Relaxed structures from a DFT study of rutile TiO2; (101) film strained 50% of the way to the lattice of RhO2

They can include metastable forms, forms that only their symmetry keeps from distorting, and reference structures, such as a clean host or a free molecule. Many lattices were held, and may come from another functional. Learned potentials proposed many of the starting structures, and made any amorphous part.

A crystal, started in the rutile structure (TiO2), relaxed in PBEsol while clamped as a (101) film:
{"group": "P2_1/c", "cell": {"a": 2.945, "b": 4.53, "c": 5.439, "beta": 122.25}, "sites": [["O", "4e", 0.3094, 0.6997, 0.308], ["Ti", "2a", 0, 0, 0]]}

A crystal, started in the rutile structure (TiO2), relaxed in r2SCAN+rVV10 while clamped as a (101) film:
{"group": "P2_1/c", "cell": {"a": 2.956, "b": 4.528, "c": 5.441, "beta": 122.43}, "sites": [["O", "4e", 0.3091, 0.6997, 0.3079], ["Ti", "2a", 0, 0, 0]]}

A crystal, started in the rutile structure (TiO2), relaxed in LDA while clamped as a (101) film:
{"group": "P2_1/c", "cell": {"a": 2.925, "b": 4.49, "c": 5.394, "beta": 122.26}, "sites": [["O", "4e", 0.3098, 0.7008, 0.3082], ["Ti", "2a", 0, 0, 0]]}
